Relaxed structures: Pca21 ZrO2(110) on I23 Bi12GeO20(110)

2 cells of ZrO2(110) on 1 of Bi12GeO20(110), with [1-1-1] along [1-1-1]; the film is strained by −0.6% and −2.2% in the plane and +1.3% along its normal. The learned potential PET-MAD placed the film on the substrate, for up to three pairs of terminations. DFT then relaxed up to 6 Å on each side of the interface, with the rest of the substrate held and the rest of the film rigid, and the same atoms of each slab alone.

The interface (36 Bi, 3 Ge, 140 O and 40 Zr atoms), relaxed in r2SCAN+rVV10:
219
Lattice="8.7578 0 0 -2.9193 8.257 0 0 0 53.76" pbc="T T F"
Bi 3.986 3.894 7.154
O 4.579 6.088 7.457
O 2.211 4.739 7.759
O -1.004 3.807 7.851
O 2.108 8.01 7.992
Bi 2.961 0.207 8.349
Bi 6.62 5.677 8.294
O 3.488 2.208 8.505
O 5.245 4.147 8.938
Bi 2.96 6.446 8.981
O 0.713 0.889 9.113
Bi 0.623 3.514 9.096
Bi 6.081 2.1 9.456
O 0.503 5.673 9.623
O 6.378 6.574 10.38
O 3.364 0.032 10.452
Ge 0.044 0.052 10.48
O 7.042 0.07 10.515
O 7.624 3.202 10.549
O 5.091 2.379 11.326
Bi 0.081 6.318 11.546
Bi 2.974 1.863 11.632
Bi 4.885 4.929 11.867
O 0.633 0.744 11.99
O 2.174 6.314 12.152
O 0.747 4.045 12.378
Bi -0.931 2.827 12.676
Bi 3.039 8.068 12.891
O 6.607 4.652 13.034
O 3.513 0.578 13.207
O 3.687 3.736 13.26
O 4.696 6.641 13.298
Bi -2.164 7.536 14.036
Bi 1.988 4.601 14.113
O 1.776 2.512 14.85
O 8.131 0.593 14.888
O 2.293 7.633 14.941
O -0.735 3.651 15.114
Bi 3.675 1.426 15.257
Bi 5.895 4.193 15.472
O 6.432 6.185 15.795
O 2.293 0.031 15.969
O 3.51 4.964 16.203
Bi 0.119 2.151 16.29
Bi 3.675 7.552 16.505
Bi 0.119 6.295 16.617
O 6.432 1.494 16.795
O 3.51 2.458 17.649
O 1.147 4.128 17.649
Ge 2.919 4.128 17.649
O 6.348 4.128 17.649
O 1.776 7.361 17.649
O -0.735 6.563 18.504
Bi 5.895 2.211 18.682
Bi 5.895 5.982 18.794
Bi 1.988 0.829 19.009
O 3.51 4.964 19.096
O -0.735 2.172 19.33
O 3.687 8.126 19.504
Bi 1.988 6.955 19.827
Bi 0.119 3.94 20.042
O 3.687 0.524 20.185
O 1.776 2.512 20.449
O 6.432 4.706 20.358
O -2.151 7.864 20.411
Bi 3.675 3.408 21.186
Bi 7.827 0.472 21.263
O 2.293 4.722 22.039
O 4.696 6.641 22.001
O -0.627 3.505 22.092
O 2.184 7.78 22.265
Bi 6.594 5.554 22.408
Bi 2.976 0.064 22.623
O 3.619 2.034 22.918
O 0.538 0.987 23.291
O 5.23 4.208 23.266
Bi 3.046 6.253 23.45
Bi 0.722 3.429 23.675
Bi 6.005 2.237 23.774
O 0.484 5.638 23.89
O -2.225 6.724 24.624
Ge 0.053 0.102 24.731
O 4.12 8.238 24.723
O 3.081 0.073 24.802
O -1.041 3.242 25.002
O 5.151 1.933 25.657
Bi -0.116 6.482 25.691
O 2.069 6.7 25.942
O 0.506 0.828 26.247
Bi 2.943 1.918 26.283
Bi 5.319 5.167 26.56
Bi 5.91 0.08 26.758
O 3.663 3.927 26.826
Bi -0.788 2.462 27.286
O 3.922 0.741 27.784
O 1.183 2.871 27.879
O 6.895 4.572 27.874
O 4.184 6.353 27.942
Bi 2.167 5.089 28.066
O -0.891 2.767 29.632
O 3.018 3.883 29.618
O 2.027 6.894 29.559
O 6.39 0.672 29.743
O -2.732 7.857 29.696
Zr 4.296 0.621 29.883
O 0.566 4.795 29.855
Zr -1.54 4.789 29.954
Zr 4.257 7.009 30.005
Zr 1.2 2.801 30.093
O 2.363 1.133 30.35
O 5.286 5.208 30.396
O 4.971 2.34 30.868
O -0.801 6.465 30.943
Zr 6.98 1.777 31.427
Zr 1.201 5.942 31.491
Zr -1.861 8.08 31.539
Zr 4.004 3.973 31.57
O 0.32 1.89 31.798
O 7.148 3.881 31.823
O 3.281 6.032 31.76
O 1.339 8.04 31.801
O 1.901 3.852 31.869
O 4.788 8.022 31.883
O 2.084 0.656 33.282
O 6.143 1.575 33.299
O 4.989 4.781 33.279
O 0.316 5.68 33.311
O 3.64 2.666 33.406
O -2.206 6.787 33.4
Zr 4.342 6.785 33.539
Zr 1.425 2.646 33.552
Zr 4.234 0.669 33.669
Zr -1.603 4.787 33.675
O -0.433 3.119 34.21
O 2.477 7.236 34.186
O 8.057 0.203 34.625
O 2.219 4.331 34.625
Zr 4.186 3.788 35.167
Zr -1.652 7.916 35.167
Zr 7.018 1.8 35.299
Zr 1.179 5.928 35.299
O 6.283 3.877 35.42
O 0.445 8.005 35.42
O 4.913 1.73 35.532
O 1.495 1.769 35.504
O -0.925 5.859 35.532
O 4.414 5.898 35.504
O -0.743 2.639 36.982
O 3.349 3.553 37.012
O 2.177 6.768 36.982
O -2.489 7.681 37.012
O 6.664 0.516 37.095
O 0.826 4.644 37.095
Zr 4.455 0.515 37.218
Zr -1.383 4.643 37.218
Zr 1.434 2.636 37.349
Zr 4.353 6.764 37.349
O 2.603 0.962 37.888
O 5.522 5.09 37.888
O 5.255 2.184 38.324
O -0.583 6.312 38.324
Zr 7.223 1.641 38.866
Zr 1.384 5.769 38.866
Zr 4.216 3.781 38.998
Zr -1.623 7.91 38.998
O 0.562 1.73 39.119
O 3.481 5.858 39.119
O 2.111 3.711 39.231
O -1.307 3.751 39.203
O 5.031 7.84 39.231
O 1.612 7.879 39.203
O 2.294 0.492 40.681
O 6.386 1.405 40.711
O 5.213 4.621 40.681
O 0.547 5.534 40.711
O 3.862 2.497 40.794
O -1.976 6.626 40.794
Zr 1.653 2.496 40.916
Zr 4.572 6.625 40.916
Zr 4.471 0.489 41.048
Zr -1.368 4.617 41.048
O -0.199 2.943 41.587
O 2.72 7.071 41.587
O 8.294 0.028 42.024
O 2.456 4.156 42.024
Zr 4.455 3.628 42.505
Zr -1.384 7.757 42.505
Zr 7.22 1.628 42.651
Zr 1.382 5.756 42.651
O 6.528 3.707 42.797
O 0.69 7.836 42.797
O 1.7 1.605 42.896
O 4.62 5.733 42.896
O 5.134 1.584 42.95
O -0.704 5.713 42.95
O -0.519 2.436 44.356
O 3.598 3.295 44.37
O 2.401 6.565 44.356
O -2.24 7.424 44.37
O 6.855 0.365 44.455
O 1.017 4.494 44.455
Zr 4.678 0.316 44.759
Zr 1.635 2.486 44.783
Zr -1.16 4.445 44.759
Zr 4.555 6.615 44.783
O 2.76 0.745 45.172
O 5.68 4.874 45.172
Zr 7.52 1.503 46.115
O 5.363 1.857 46.075
Zr 1.681 5.632 46.115
O -0.475 5.985 46.075
Zr 4.337 3.658 46.163
Zr -1.502 7.787 46.163
O 0.798 1.528 46.409
O 3.717 5.657 46.409
O 7.476 3.431 46.551
O 2.375 3.592 46.606
O 1.637 7.559 46.551
O 5.295 7.72 46.606

The strained slab of Pca21 ZrO2(110) alone (80 O and 40 Zr atoms), relaxed in r2SCAN+rVV10:
120
Lattice="8.7578 0 0 -2.9193 8.257 0 0 0 30.24" pbc="T T F"
O -0.961 2.858 6.624
O 1.958 6.987 6.624
O 3.047 3.455 6.682
O 5.967 7.583 6.682
O 6.397 0.675 6.817
O 0.558 4.804 6.817
Zr 4.292 0.61 7.051
Zr 1.212 2.877 7.1
Zr -1.547 4.739 7.051
Zr 4.131 7.005 7.101
O 2.249 0.951 7.161
O 5.169 5.079 7.161
O 4.998 2.257 8.058
O -0.841 6.385 8.058
Zr 7.014 1.789 8.435
Zr 1.176 5.917 8.435
Zr 3.961 3.929 8.476
Zr -1.878 8.057 8.476
O 0.356 1.877 8.762
O 7.116 3.912 8.85
O 3.275 6.005 8.762
O 1.277 8.04 8.85
O 1.857 3.869 8.868
O 4.776 7.998 8.868
O 2.073 0.653 10.277
O 6.164 1.55 10.331
O 4.992 4.781 10.277
O 0.325 5.678 10.331
O 3.618 2.669 10.432
O -2.22 6.798 10.432
Zr 1.425 2.638 10.568
Zr 4.344 6.767 10.568
Zr 4.234 0.69 10.713
Zr -1.604 4.819 10.713
O -0.441 3.112 11.199
O 2.478 7.24 11.199
O 8.057 0.207 11.636
O 2.218 4.335 11.636
Zr 4.186 3.792 12.178
Zr -1.653 7.92 12.178
Zr 7.017 1.804 12.31
Zr 1.178 5.933 12.31
O 6.282 3.881 12.432
O 0.444 8.01 12.432
O 4.912 1.734 12.544
O 1.494 1.774 12.515
O -0.926 5.863 12.544
O 4.414 5.902 12.515
O -0.744 2.643 13.994
O 3.349 3.557 14.024
O 2.176 6.772 13.994
O -2.49 7.685 14.024
O 6.664 0.52 14.106
O 0.825 4.649 14.106
Zr 4.455 0.519 14.229
Zr -1.384 4.647 14.229
Zr 1.433 2.64 14.36
Zr 4.353 6.768 14.36
O 2.602 0.966 14.9
O 5.521 5.094 14.9
O 5.255 2.188 15.335
O -0.584 6.317 15.335
Zr 7.222 1.645 15.877
Zr 1.384 5.773 15.877
Zr 4.215 3.785 16.009
Zr -1.624 7.914 16.009
O 0.561 1.734 16.131
O 3.48 5.862 16.131
O 2.111 3.716 16.243
O -1.308 3.755 16.214
O 5.03 7.844 16.243
O 1.612 7.883 16.214
O 2.293 0.496 17.693
O 6.385 1.41 17.722
O 5.212 4.625 17.693
O 0.547 5.538 17.722
O 3.862 2.502 17.805
O -1.977 6.63 17.805
Zr 1.653 2.5 17.928
Zr 4.572 6.629 17.928
Zr 4.47 0.493 18.059
Zr -1.369 4.621 18.059
O -0.2 2.947 18.599
O 2.719 7.075 18.599
O 8.294 0.032 19.036
O 2.455 4.16 19.036
Zr 4.454 3.633 19.517
Zr -1.384 7.761 19.517
Zr 7.22 1.632 19.662
Zr 1.381 5.76 19.662
O 6.527 3.711 19.809
O 0.689 7.84 19.809
O 1.7 1.609 19.908
O 4.619 5.737 19.908
O 5.133 1.589 19.962
O -0.705 5.717 19.962
O -0.519 2.441 21.367
O 3.598 3.299 21.381
O 2.4 6.569 21.367
O -2.241 7.428 21.381
O 6.855 0.369 21.467
O 1.016 4.498 21.467
Zr 4.678 0.32 21.77
Zr 1.635 2.49 21.795
Zr -1.161 4.449 21.77
Zr 4.554 6.619 21.795
O 2.76 0.75 22.183
O 5.679 4.878 22.183
Zr 7.519 1.507 23.127
O 5.362 1.861 23.086
Zr 1.681 5.636 23.127
O -0.476 5.99 23.086
Zr 4.336 3.662 23.174
Zr -1.502 7.791 23.174
O 0.797 1.533 23.421
O 3.716 5.661 23.421
O 7.475 3.435 23.563
O 2.375 3.596 23.618
O 1.637 7.563 23.563
O 5.294 7.725 23.618

The interface (36 Bi, 3 Ge, 140 O and 40 Zr atoms), relaxed in r2SCAN+rVV10:
219
Lattice="8.7578 0 0 -2.9193 8.257 0 0 0 53.76" pbc="T T F"
Bi 3.986 3.894 6.747
O 4.579 6.088 7.051
O -1.004 3.807 7.444
O 2.211 4.739 7.352
O 2.108 8.01 7.585
Bi 2.961 0.207 7.942
Bi 6.62 5.677 7.887
O 3.488 2.208 8.098
O 5.245 4.147 8.532
Bi 2.96 6.446 8.574
O 0.713 0.889 8.706
Bi 0.623 3.514 8.689
Bi 6.081 2.1 9.05
O 0.503 5.673 9.217
O 3.364 0.032 10.045
O 6.378 6.574 9.973
Ge 0.044 0.052 10.074
O 7.042 0.07 10.109
O 7.624 3.202 10.142
O 5.091 2.379 10.919
Bi 0.081 6.318 11.139
Bi 2.974 1.863 11.225
Bi 4.885 4.929 11.46
O 0.633 0.744 11.584
O 2.174 6.314 11.746
O 0.747 4.045 11.972
Bi -0.931 2.827 12.269
Bi 3.039 8.068 12.484
O 6.607 4.652 12.627
O 3.513 0.578 12.8
O 3.687 3.736 12.853
O 4.696 6.641 12.892
Bi -2.164 7.536 13.629
Bi 1.988 4.601 13.706
O 1.776 2.512 14.443
O 8.131 0.593 14.481
O 2.293 7.633 14.534
O -0.735 3.651 14.708
Bi 3.675 1.426 14.85
Bi 5.895 4.193 15.065
O 6.432 6.185 15.388
O 2.293 0.031 15.562
O 3.51 4.964 15.796
Bi 0.119 2.151 15.883
Bi 3.675 7.552 16.098
Bi 0.119 6.295 16.21
O 6.432 1.494 16.389
O 3.51 2.458 17.243
O 1.147 4.128 17.243
Ge 2.919 4.128 17.243
O 6.348 4.128 17.243
O 1.776 7.361 17.243
O -0.735 6.563 18.097
Bi 5.895 2.211 18.276
Bi 5.895 5.982 18.387
Bi 1.988 0.829 18.602
O 3.51 4.964 18.689
O -0.735 2.172 18.924
O 3.687 8.126 19.097
Bi 1.988 6.955 19.42
Bi 0.119 3.94 19.635
O 3.687 0.524 19.778
O 1.776 2.512 20.042
O 6.432 4.706 19.951
O -2.151 7.864 20.004
Bi 3.675 3.408 20.78
Bi 7.827 0.472 20.857
O 2.293 4.722 21.632
O 4.696 6.641 21.594
O -0.627 3.505 21.685
O 2.184 7.78 21.858
Bi 6.594 5.554 22.001
Bi 2.976 0.064 22.216
O 3.537 2.048 22.535
O 5.202 4.177 22.736
O 0.586 0.869 22.88
Bi 3.059 6.289 23.03
Bi 0.762 3.466 23.248
Bi 5.934 2.196 23.347
O 0.504 5.644 23.491
Ge 0.021 0.052 24.336
O -2.259 6.663 24.328
O 4.1 8.227 24.344
O 7.589 3.272 24.377
O 0.519 8.223 24.4
O 5.154 2.343 25.286
Bi -0.132 6.396 25.325
Bi 3.096 1.774 25.743
O 0.597 0.926 25.755
O 0.772 4.026 26.021
Bi 5.09 4.884 26.048
O 2.067 6.368 26.057
Bi -0.791 2.655 26.468
Bi 3.078 8.074 26.77
O 3.53 3.71 26.922
O 3.804 0.519 27.33
O 6.685 4.415 27.354
O 4.439 6.358 27.477
Bi 1.883 4.826 27.649
O 0.222 3.309 28.515
O 2.769 7.683 28.875
Zr 3.75 0.109 29.433
Zr 6.711 4.226 29.455
Zr 4.187 6.313 29.613
O 1.655 0.187 29.678
O 3.126 2.25 29.722
O 6.678 2.228 29.715
O 4.692 4.293 29.692
O 0.573 6.337 29.704
Zr 1.138 2.128 29.826
O 6.171 6.311 29.803
O 2.95 5.493 31.124
O 4.715 0.445 31.208
O -1.043 4.486 31.215
O 0.028 1.34 31.307
O 4.358 7.608 31.302
O 1.433 3.496 31.363
Zr 3.641 3.471 31.377
Zr -2.195 7.568 31.422
Zr 6.612 1.371 31.527
Zr 0.792 5.524 31.527
O 5.476 3.032 32.1
O -0.361 7.16 32.134
O 2.795 1.782 32.514
O 5.737 5.899 32.529
Zr 0.845 2.351 33.139
Zr 3.779 6.473 33.095
Zr 3.872 0.221 33.218
Zr 6.803 4.332 33.22
O 1.695 6.397 33.327
O 0.634 0.226 33.443
O 5.973 0.28 33.441
O 7.512 2.265 33.354
O 3.543 4.367 33.403
O 0.138 4.415 33.46
O 1.706 2.593 34.926
O 5.798 3.506 34.896
O 4.625 6.721 34.926
O -0.041 7.635 34.896
O 4.229 1.501 35.009
O -1.609 5.63 35.009
Zr 6.438 1.502 35.131
Zr 0.6 5.631 35.131
Zr 3.621 3.51 35.263
Zr -2.218 7.638 35.263
O 8.291 1.056 35.802
O 2.452 5.184 35.802
O -0.2 3.962 36.238
O 2.719 8.09 36.238
Zr 3.671 0.377 36.779
Zr 6.59 4.505 36.779
Zr 0.839 2.364 36.911
Zr 3.759 6.493 36.911
O 1.574 0.287 37.033
O 4.493 4.416 37.033
O 2.944 2.434 37.145
O 6.362 2.395 37.116
O 0.524 6.523 37.116
O 5.863 6.563 37.145
O 4.508 0.612 38.625
O -0.158 1.525 38.595
O -1.331 4.74 38.625
O 2.761 5.653 38.595
O 1.193 3.648 38.708
O 4.112 7.777 38.708
Zr 3.402 3.65 38.83
Zr -2.437 7.778 38.83
Zr 6.423 1.528 38.962
Zr 0.584 5.657 38.962
O 5.254 3.203 39.501
O -0.584 7.331 39.501
O 2.602 1.98 39.937
O 5.521 6.109 39.937
Zr 0.634 2.524 40.478
Zr 3.554 6.652 40.478
Zr 3.641 0.383 40.61
Zr 6.561 4.512 40.61
O 7.295 2.434 40.732
O 1.457 6.563 40.732
O 0.406 0.413 40.815
O 5.746 0.453 40.844
O 3.325 4.542 40.815
O -0.093 4.581 40.844
O 1.472 2.75 42.33
O 5.561 3.674 42.288
O 4.391 6.879 42.33
O -0.277 7.803 42.288
O 4 1.676 42.388
O -1.838 5.804 42.388
Zr 6.208 1.653 42.491
Zr 0.37 5.782 42.491
Zr 3.344 3.68 42.635
Zr -2.494 7.808 42.635
O 8.018 1.205 43.249
O 2.179 5.334 43.249
O -0.445 4.08 43.578
O 2.474 8.208 43.578
Zr 3.449 0.545 44.145
Zr 6.368 4.673 44.145
O 1.327 0.49 44.431
O 4.247 4.618 44.431
O 6.017 2.533 44.475
Zr 0.557 2.567 44.463
O 0.178 6.661 44.475
Zr 3.477 6.696 44.463
O 2.732 2.566 44.557
O 5.651 6.695 44.557
O 4.324 0.607 45.924
O -1.515 4.735 45.924
O -0.445 1.698 46.095
O 1.085 3.784 46.131
Zr 3.158 3.9 46.051
O 2.474 5.826 46.095
O 4.005 7.912 46.131
Zr -2.68 8.028 46.051
Zr 5.985 1.645 46.201
Zr 0.146 5.774 46.201
O 4.716 3.078 47.006
O -1.122 7.206 47.006

The strained slab of Pca21 ZrO2(110) alone (80 O and 40 Zr atoms), relaxed in r2SCAN+rVV10:
120
Lattice="8.7578 0 0 -2.9193 8.257 0 0 0 32" pbc="T T F"
O -0.15 3.41 6.861
O 2.77 7.539 6.861
Zr 3.937 0.011 7.661
O 1.741 0.222 7.741
Zr 6.856 4.14 7.661
O 4.661 4.35 7.741
Zr 1.153 2.21 7.81
O 3.203 2.214 7.784
Zr 4.073 6.339 7.81
O 6.122 6.343 7.784
O 6.409 2.228 7.961
O 0.57 6.357 7.961
O 0.049 1.371 9.314
O 2.968 5.5 9.314
O 4.758 0.327 9.396
Zr 3.691 3.446 9.411
O 1.471 3.485 9.429
O -1.08 4.455 9.396
Zr -2.147 7.575 9.411
O 4.39 7.613 9.429
Zr 6.657 1.371 9.725
Zr 0.818 5.5 9.725
O 5.447 3.005 10.303
O -0.392 7.133 10.304
O 2.829 1.765 10.612
O 5.748 5.893 10.612
Zr 0.889 2.323 11.232
Zr 3.808 6.451 11.232
Zr 3.86 0.211 11.375
Zr 6.779 4.34 11.375
O 0.631 0.24 11.545
O 7.542 2.27 11.484
O 3.55 4.368 11.545
O 1.703 6.398 11.484
O 5.984 0.277 11.586
O 0.146 4.405 11.586
O 5.799 3.503 13.026
O -0.04 7.631 13.026
O 4.23 1.498 13.139
O 1.707 2.59 13.056
O -1.608 5.626 13.139
O 4.626 6.718 13.056
Zr 6.439 1.499 13.261
Zr 0.601 5.628 13.261
Zr 3.622 3.506 13.393
Zr -2.217 7.635 13.393
O 8.292 1.052 13.932
O 2.453 5.181 13.932
O -0.199 3.958 14.368
O 2.72 8.087 14.368
Zr 3.672 0.373 14.91
Zr 6.591 4.502 14.91
Zr 0.84 2.361 15.042
Zr 3.76 6.49 15.042
O 1.575 0.284 15.163
O 6.363 2.392 15.246
O 4.494 4.412 15.163
O 0.524 6.52 15.246
O 2.945 2.431 15.275
O 5.864 6.559 15.275
O -0.157 1.522 16.725
O 2.762 5.65 16.725
O 4.509 0.608 16.755
O 1.194 3.645 16.838
O -1.33 4.737 16.755
O 4.113 7.773 16.838
Zr 3.403 3.646 16.96
Zr -2.436 7.775 16.96
Zr 6.424 1.525 17.092
Zr 0.585 5.654 17.092
O 5.255 3.2 17.631
O -0.583 7.328 17.631
O 2.603 1.977 18.067
O 5.522 6.106 18.067
Zr 0.635 2.52 18.608
Zr 3.554 6.649 18.608
Zr 3.642 0.38 18.741
Zr 6.562 4.508 18.741
O 0.407 0.41 18.945
O 7.296 2.431 18.862
O 3.326 4.539 18.945
O 1.458 6.56 18.862
O 5.747 0.45 18.974
O -0.092 4.578 18.974
O 5.562 3.671 20.418
O -0.276 7.8 20.418
O 4.001 1.673 20.518
O 1.472 2.747 20.46
O -1.837 5.801 20.518
O 4.392 6.875 20.46
Zr 6.209 1.65 20.621
Zr 0.371 5.778 20.621
Zr 3.345 3.676 20.765
Zr -2.494 7.805 20.765
O 8.019 1.202 21.38
O 2.18 5.331 21.38
O -0.444 4.077 21.709
O 2.475 8.205 21.709
Zr 3.45 0.542 22.275
Zr 6.369 4.67 22.275
O 1.328 0.487 22.561
O 6.018 2.53 22.606
Zr 0.558 2.564 22.593
O 4.248 4.615 22.561
O 0.179 6.658 22.606
Zr 3.478 6.693 22.593
O 2.733 2.563 22.687
O 5.652 6.691 22.687
O 4.325 0.603 24.054
O -1.514 4.732 24.054
O -0.444 1.694 24.226
Zr 3.159 3.897 24.181
O 2.475 5.823 24.226
Zr -2.679 8.025 24.181
Zr 5.986 1.642 24.332
O 1.086 3.78 24.261
Zr 0.147 5.771 24.332
O 4.006 7.909 24.261
O 4.717 3.074 25.136
O -1.121 7.203 25.136
